Relaxed surfaces of Hf2NaN3 (P63/mmc)

Miller indices refer to the conventional cell with roughly a = 3.2 Å, c = 16.8 Å. A slab's termination, or an adsorbate's site, needn't be the most stable one. Unless it was free, the lattice is the bulk crystal's, which may come from another functional.

A (0001) slab (8 Hf, 12 N and 4 Na atoms), relaxed in r2SCAN:
24
Lattice="3.2361 0 0 0 5.6051 0 0 0 31.7286" pbc="T T F"
Na 0 0.048 7.818
N 0 1.833 9.333
N 1.618 4.697 9.263
Hf 0 3.705 10.207
Hf 1.618 0.945 10.309
N 1.618 2.811 11.668
N 0 5.593 11.7
Hf 0 1.868 13.116
Hf 1.618 4.667 13.095
N 1.618 0.935 14.076
N 0 3.73 14.078
Na 1.618 2.799 15.867
Na 0 5.602 15.862
N 1.618 0.928 17.651
N 0 3.737 17.652
Hf 0 1.864 18.633
Hf 1.618 4.671 18.613
N 1.618 2.791 20.028
N 0 0.008 20.061
Hf 0 3.748 21.419
Hf 1.618 0.902 21.522
N 1.618 4.636 22.396
N 0 1.895 22.465
Na 1.618 2.85 23.91

A (0001) slab (4 Hf, 6 N and 2 Na atoms), relaxed in r2SCAN with the first 4 atoms held:
12
Lattice="3.2361 0 0 -1.6181 2.8026 0 0 0 29.94" pbc="T T F"
N 0 1.868 12.287
Na 0 0 14.076
N 0 1.868 15.864
Hf 1.618 0.934 16.835
N 1.618 0.934 7.612
Hf 0 1.868 8.402
N 0 0 9.949
Hf 1.618 0.934 11.269
N 0 0 18.286
Hf 0 1.868 19.676
N 1.618 0.934 20.679
Na 0 0 22.383
